Relaxed structures: Y3Ti on amorphous HfO2

The learned potential PET-MAD made the oxide and the electrode by melting and quenching. DFT then relaxed the atoms toward forces of 0.1 eV/Å.

A periodic stack of oxide and electrode (Hf42O84Ti11Y31), relaxed in r2SCAN:
168
Lattice="10.5 0 0 0 10.5 0 0 0 25.4451" pbc="T T T"
O 1.362 3.289 0.083
O 7.109 5.227 0.108
Hf 9.065 6.111 0.182
Hf 3.438 2.469 0.28
O 2.563 6.66 0.338
Hf 7.424 3.193 0.806
O 4.832 8.992 0.819
O 9.255 3.922 0.88
O 0.494 5.588 0.934
O 9.94 7.996 0.925
Hf 6.283 7.314 1.054
Hf 6.049 0.421 1.166
O 5.34 2.558 1.156
O 2.241 8.911 1.261
O 7.417 9.313 1.305
Hf 1.101 0.106 1.458
O 4.897 6.022 1.459
O 3.002 0.98 1.588
Hf 1.24 7.127 2.021
O 2.914 3.508 2.147
Hf 0.58 3.837 2.099
O 8.093 6.608 2.071
O 9.729 10.259 2.293
O 7.483 1.565 2.42
O 0.686 1.817 2.539
O 6.861 4.232 2.538
Hf 4.804 4.374 2.496
Hf 3.902 9.081 2.807
Hf 8.672 8.496 2.863
O 5.122 0.28 3.039
O 5.767 8.03 3.073
O 1.006 5.378 3.352
O 2.709 7.537 3.432
Hf 9.25 1.414 3.48
O 9.478 3.507 3.476
O 0.03 8.002 3.465
Hf 2.941 1.789 3.641
O 2.185 10.233 3.574
Hf 8.207 5.176 3.787
O 4.767 2.874 4.052
O 4.371 5.419 4.091
O 7.787 9.7 4.247
O 7.999 7.141 4.538
O 1.72 2.952 4.744
Hf 5.99 1.318 4.761
Hf 1.076 9.036 4.911
O 10.368 0.339 4.991
O 4.221 8.757 5.039
Hf 6.298 8.318 5.136
O 8.052 1.587 5.176
O 7.03 4.512 5.164
Hf 3.482 6.821 5.286
O 3.753 1.013 5.367
Hf 1.026 4.753 5.538
O 9.507 5.288 5.561
Hf 5.1 4.335 5.79
O 1.555 7.145 5.824
O 5.434 6.545 6.131
O 6.02 10.272 6.058
O 3.046 4.965 6.218
Hf 8.691 10.228 6.192
O 10.04 8.638 6.274
O 5.921 2.526 6.421
Y 1.397 1.583 6.549
O 2.028 9.783 6.522
Y 8.279 3.324 6.694
Hf 8.958 6.937 6.684
O 7.555 8.452 6.803
Hf 4.015 10.095 6.905
Y 1.264 8.084 8.024
Ti 2.798 4.393 8.089
Ti 0.262 3.862 8.426
Y 5.624 6.372 8.414
Y 5.429 2.631 8.601
Y 6.99 9.568 8.801
Y 9.438 1.171 9.31
Y 2.438 1.693 9.835
Y 9.168 6.484 9.941
Ti 8.091 3.76 9.953
Y 4.02 9.086 10.169
Y 1.379 4.786 10.943
Y 4.554 4.584 11.609
Y 6.519 1.275 11.665
Y 10.008 9.353 11.81
Y 6.708 7.567 11.984
Y 9.694 2.623 12.45
Ti 7.337 4.487 12.621
Y 2.369 7.5 12.805
Y 2.266 0.767 13.13
Y 9.777 6.147 13.42
Y 4.927 9.199 14.161
Ti 5.657 5.717 14.355
Y 2.418 4.293 14.653
Y 5.479 2.559 14.786
Ti 0.457 8.937 14.903
Y 8.174 10.455 14.909
Ti 7.565 7.214 15.32
Ti 7.988 4.295 15.408
Y 0.007 2.079 15.684
Y 2.887 7.68 16.482
Y 0 6.141 16.612
Y 2.779 0.618 16.652
Ti 10.404 9.221 17.169
Y 5.967 9.402 17.175
Ti 6.99 2.023 17.439
Y 5.807 5.141 17.454
Ti 9.404 1.096 18.249
Hf 1.584 3.304 18.386
O 9.756 7.647 18.484
Y 8.893 4.116 18.645
O 0.514 5.132 18.62
O 2.901 1.57 18.78
O 5.819 1.157 18.901
O 7.312 5.75 19.102
O 6.469 9.03 19.188
Hf 7.884 7.637 19.46
O 0.102 2.537 19.599
O 5.601 3.872 19.601
Hf 0.708 6.865 19.762
Y 1.496 0.231 19.888
Hf 7.316 0.211 19.925
Hf 4.478 2.277 19.947
O 2.922 3.693 20.096
O 9.638 0.245 20.238
O 2.815 6.689 20.409
O 8.379 4.094 20.895
Hf 6.523 5.122 20.944
O 9.351 6.951 20.93
O 3.342 9.995 20.942
O 6.253 7.092 21.039
O 1.028 8.633 21.051
Hf 9.31 2.131 21.207
O 0.778 5.397 21.274
O 7.888 9.014 21.303
O 7.418 1.466 21.599
Hf 2.775 4.943 21.628
Hf 3.035 8.185 21.715
O 4.831 1.661 21.931
Hf 9.782 9.353 21.895
O 1.707 1.227 22.025
O 4.872 4.81 22.179
Hf 9.509 5.285 22.223
Hf 3.446 0.453 22.824
O 9.758 0.736 22.767
O 9.897 3.306 22.806
O 7.425 5.755 22.833
O 4.798 8.773 22.803
Hf 6.679 7.978 22.893
O 1.971 3.848 23.084
O 2.804 6.557 23.183
Hf 6.57 1.285 23.456
O 2.484 9.206 23.544
Hf 0.702 1.947 23.703
O 9.793 8.644 23.665
O 7.261 9.824 23.723
O 10.297 5.764 24.008
O 6.645 3.185 24.147
Hf 5.625 4.958 24.099
O 2.509 1.326 24.387
O 5.359 7.006 24.475
O 4.95 0.819 24.625
Hf 1.762 5.167 24.64
Hf 3.542 8.068 24.808
O 3.892 4.31 24.895
O 7.802 7.604 24.884
Hf 8.856 9.589 25.121
O 0.051 0.489 25.24
O 7.597 1.182 25.359

A periodic stack of oxide and electrode (Hf42O84Ti11Y31), relaxed in r2SCAN:
168
Lattice="10.5 0 0 0 10.5 0 0 0 25.3361" pbc="T T T"
O 2.558 8.007 0.103
Hf 4.809 5.492 0.474
O 9.009 0.701 0.615
Hf 1.015 0.842 0.584
Hf 7.71 3.557 0.607
O 7.28 9.066 0.582
O 9.198 7.29 0.745
Hf 3.807 2.708 0.874
O 6.845 5.301 1.046
O 5.281 1.145 1.077
Hf 0.966 7.19 1.204
O 0.258 9.323 1.198
O 1.704 2.85 1.308
O 5.231 7.289 1.296
Hf 7.253 7.235 1.618
Hf 3.837 8.935 1.628
O 0.771 5.207 1.776
O 2.381 10.33 1.851
O 4.216 4.508 2.073
O 9.275 3.295 2.172
O 7.063 2.568 2.357
O 2.727 7.439 2.49
O 0.356 1.233 2.63
Hf 8.776 1.159 2.599
O 3.782 2.253 2.81
O 7.135 0.076 2.924
Hf 0.714 3.555 3.015
O 0.221 7.731 3.167
Hf 5.45 1.177 3.27
O 4.626 9.727 3.327
O 7.968 5.822 3.359
O 6.856 7.987 3.433
Hf 0.836 9.835 3.401
O 9.325 9.953 3.796
Hf 7.882 3.781 3.962
O 2.156 5.079 4.028
Hf 3.833 3.845 4.14
O 9.98 4.536 4.441
Hf 9.767 6.561 4.408
O 5.824 3.022 4.452
O 4.63 5.919 4.526
Hf 2.768 6.966 4.459
O 8.825 2.082 4.552
O 1.786 2.815 4.622
O 2.32 9.076 4.558
Hf 7.499 9.498 4.671
Hf 6.495 6.547 4.971
O 3.89 1.203 5.065
O 6.122 0.409 5.211
O 8.455 7.615 5.441
O 0.637 0.246 5.532
Hf 4.267 9.696 5.494
O 7.393 4.826 5.639
O 0.972 6.824 5.571
O 5.972 8.357 5.872
Y 1.076 4.484 6.142
O 3.822 3.615 6.224
Hf 9.464 1.25 6.341
Hf 2.198 1.571 6.316
O 3.45 7.833 6.284
Hf 5.37 2.037 6.404
O 8.37 10.051 6.66
Y 1.421 8.849 6.767
O 7.388 2.125 6.952
Y 8.334 8.03 7.633
Y 7.909 4.167 7.684
Y 4.837 7.617 7.954
Ti 0.533 2.816 8.542
Y 3.561 3.851 8.477
Y 7.269 0.655 8.735
Y 3.606 0.45 8.973
Y 0.161 5.998 9.432
Y 0.221 0.216 9.991
Y 6.443 5.754 10.445
Y 8.978 3.055 11.015
Y 8.524 8.462 11.077
Y 3.056 6.451 11.194
Y 5.548 2.263 11.308
Y 5.239 9.137 11.482
Y 1.833 3.055 11.629
Y 1.272 8.802 12.708
Ti 7.799 0.49 12.835
Y 10.189 5.888 12.949
Ti 6.94 7.15 13.205
Ti 10.289 0.955 13.487
Y 3.255 0.738 13.637
Y 4.65 4.615 13.594
Ti 4.212 7.726 14.014
Ti 8.958 8.86 14.303
Y 8.171 3.583 14.386
Ti 5.889 1.806 14.587
Ti 2.276 6.391 14.586
Ti 6.159 9.474 14.56
Y 1.141 3.551 15.158
Ti 8.272 0.666 15.429
Y 6.587 6.475 15.932
Y 0.972 9.879 16.024
Y 10.176 6.566 16.447
Y 4.387 0.415 16.848
Y 4.08 3.698 17.013
Ti 6.961 2.252 17.147
Y 3.658 7.5 17.3
Y 9.933 2.253 17.988
Y 7.233 9.56 18.005
O 0.664 0.37 18.519
O 3.634 1.977 18.532
O 3.376 5.259 18.55
Hf 1.399 5.025 18.753
O 0.003 6.65 18.758
O 7.907 2.328 18.96
Hf 0.411 8.886 19.136
O 1.106 2.966 19.412
O 5.693 3.637 19.367
Hf 5.252 5.637 19.395
O 4.483 7.631 19.402
O 8.838 9.082 19.5
Hf 2.178 1.178 19.687
Hf 5.471 1.548 19.652
O 9.582 4.427 19.888
O 7.221 5.708 20.112
O 2.05 9.528 20.346
O 6.36 10.117 20.294
Hf 9.201 6.477 20.413
Hf 7.696 3.651 20.519
Hf 4.2 9.221 20.487
O 1.822 5.086 20.819
O 3.932 0.856 20.918
O 0.082 7.906 20.965
O 4.585 5.715 21.33
O 6.587 2.115 21.369
Hf 0.438 3.634 21.401
Hf 7.994 9.579 21.363
O 1.567 1.817 21.638
O 7.805 7.652 21.606
O 9.8 10.453 21.782
O 9.187 2.698 21.931
O 9.651 5.53 22.13
O 5.123 8.398 22.188
O 6.865 4.542 22.402
Hf 6.228 6.544 22.433
Hf 0.805 9.066 22.436
Hf 2.952 5.328 22.555
O 3.984 3.31 22.662
O 2.245 7.283 22.678
Hf 3.161 1.406 22.885
O 2.713 9.862 22.909
Hf 5.919 2.93 23.116
O 1.35 4.135 23.129
O 5.148 1.022 23.486
Hf 9.322 1.345 23.452
O 7.886 10.218 23.522
O 9.879 8.146 23.585
O 4.555 6.334 23.834
Hf 3.674 8.268 23.755
Hf 9.257 6.218 23.975
O 7.302 6.71 24.097
O 0.269 10.401 24.144
O 7.524 2.188 24.353
O 0.116 2.34 24.646
O 0.687 6.18 24.773
O 2.749 1.457 24.862
Hf 6.263 0.147 24.962
O 9.211 4.469 24.993
O 5.539 3.587 25.137
O 3.046 4.522 25.075
O 4.728 9.391 25.106
Hf 0.95 4.185 25.168
Hf 9.194 9.208 25.211

A periodic stack of oxide and electrode (Hf42O84Ti11Y31), relaxed in r2SCAN:
168
Lattice="10.5 0 0 0 10.5 0 0 0 25.606" pbc="T T T"
O 1.752 0.235 0.308
Hf 5.425 6.576 0.344
O 4.295 10.449 0.719
O 6.761 8.385 0.755
O 1.525 5.372 0.89
O 9.669 7.689 0.93
O 1.87 2.796 0.982
O 1.678 7.96 1.062
O 6.773 0.737 1.207
O 6.855 5.354 1.303
O 4.432 2.479 1.522
O 9.424 4.817 1.452
O 4.206 7.946 1.494
O 4.222 5.345 1.68
O 9.184 10.031 1.71
O 10.119 2.081 1.754
Hf 2.744 1.049 2.046
Hf 5.749 9.575 2.203
Hf 0.597 3.913 2.271
Hf 2.725 6.623 2.301
Hf 8.307 1.329 2.488
Hf 5.376 3.904 2.645
O 7.272 3.124 2.71
Hf 10.434 8.619 2.657
O 1.364 10.112 2.896
Hf 8.198 5.268 3.093
O 4.241 0.149 3.207
O 0.991 7.07 3.423
O 2.069 4.734 3.545
O 8.795 7.087 3.632
O 7.244 0.062 3.673
O 1.962 2.046 3.656
O 6.196 5.453 3.813
O 9.773 4.135 3.85
O 5.611 8.493 3.941
O 3.441 7.042 4.133
O 9.409 1.481 4.361
O 4.585 3.179 4.354
O 9.886 9.352 4.535
Hf 0.829 0.383 4.789
Hf 4.53 9.813 5.047
Hf 2.624 3.344 5.217
Hf 1.734 6.255 5.159
Hf 5.158 6.506 5.216
O 2.566 10.013 5.473
Hf 8.03 0.461 5.557
Hf 8.941 7.624 5.62
Hf 9.735 3.291 5.744
O 5.829 0.583 5.943
O 3.463 5.275 5.915
O 1.077 2.089 5.996
O 0.957 4.561 6.003
O 6.987 7.055 6.046
Hf 5.746 2.773 6.124
O 7.755 2.429 6.173
O 0.429 7.343 6.296
O 4.505 8.255 6.412
O 5.865 4.777 6.452
O 8.185 9.277 6.66
O 3.751 2.666 6.839
Ti 7.502 5.514 7.304
Y 2.297 8.72 7.309
Y 6.309 8.529 7.743
Ti 0.844 1.306 7.791
Y 10.482 5.59 7.918
Y 4.109 4.807 8.121
Y 8.438 2.614 8.616
Y 9.492 9.55 8.57
Y 4.161 1.532 8.875
Ti 1.054 2.44 10.001
Y 8.205 6.852 10.427
Y 1.998 9.963 10.482
Y 1.626 6.587 10.704
Y 4.798 7.172 10.738
Y 6.491 10.094 10.97
Y 6.479 3.72 11.305
Y 9.176 1.105 11.536
Y 10.111 4.256 11.731
Y 3.095 3.728 11.839
Y 10.198 8.601 12.847
Y 4.234 0.73 12.868
Ti 1.192 1.335 12.952
Ti 3.071 8.279 13.023
Ti 6.805 7.985 13.094
Ti 8.276 5.854 13.736
Y 4.922 5.759 14.111
Y 1.251 5.889 14.37
Y 9.665 2.981 14.659
Y 7.968 10.38 14.719
Y 6.327 2.737 14.94
Ti 4.991 9.094 14.855
Ti 2.319 9.837 14.947
Y 2.843 2.685 15.316
Ti 6.999 7.327 15.675
Y 10.048 8.19 16.504
Y 0.756 0.875 16.947
Y 8.636 5.176 16.974
Ti 4.06 0.335 17.087
Y 3.457 7.722 17.076
Y 6.81 9.391 17.683
Y 5.106 4.083 17.899
Y 8.097 2.027 18.121
O 0.173 7.477 18.515
O 4.552 0.811 19.095
O 0.858 0.997 19.252
O 5.078 5.841 19.305
O 2.989 7.665 19.348
Hf 1.101 9.24 19.301
O 7.261 0.383 19.435
O 3.37 3.769 19.393
O 8.665 5.25 19.376
O 6.592 3.173 19.516
Hf 2.738 1.793 19.58
Hf 6.938 6.494 19.552
O 6.304 8.392 19.711
Hf 4.288 9.23 19.871
O 9.196 2.522 19.956
Hf 10.294 6.49 20.188
O 9.759 9.84 20.25
Hf 3.383 5.52 20.369
Hf 5.825 1.564 20.551
O 2.615 10.207 20.645
O 1.36 5.251 20.82
O 8.571 7.461 20.878
Hf 7.833 9.443 20.941
Hf 10.236 1.165 21.089
Hf 8.149 3.873 21.075
O 0.866 7.93 21.143
O 3.998 1.892 21.407
O 1.485 2.536 21.379
O 5.708 10.205 21.379
O 6.844 5.517 21.552
O 3.948 8.259 21.847
O 9.565 5.296 21.851
O 4.212 4.888 21.991
O 8.394 0.542 22.051
O 6.626 2.721 22.145
Hf 2.057 8.981 22.32
O 9.531 2.776 22.426
Hf 0.654 4.135 22.467
O 1.012 0.27 22.637
O 7.081 8.369 22.732
Hf 2.696 1.522 22.884
Hf 8.257 6.595 22.94
Hf 5.328 9.224 23.142
Hf 5.774 4.475 23.192
Hf 7.993 1.835 23.635
O 3.436 10.221 23.621
O 1.599 5.267 23.882
O 1.345 2.724 24.036
O 6.301 0.409 24.072
O 9.377 8.012 24.067
O 1.711 8.119 24.132
O 3.89 2.505 24.296
O 6.788 6.022 24.347
O 9.508 5.586 24.411
O 4.613 8.009 24.607
O 9.203 0.377 24.752
O 4.443 5.121 24.766
O 6.557 3.124 24.86
O 9.153 2.847 25.049
Hf 0.446 6.861 25.137
Hf 2.699 4.126 25.157
Hf 8.136 4.538 25.407
Hf 0.224 1.56 25.484
Hf 5.35 1.554 25.501
Hf 3.021 9.022 25.529
Hf 8.528 9.103 25.603
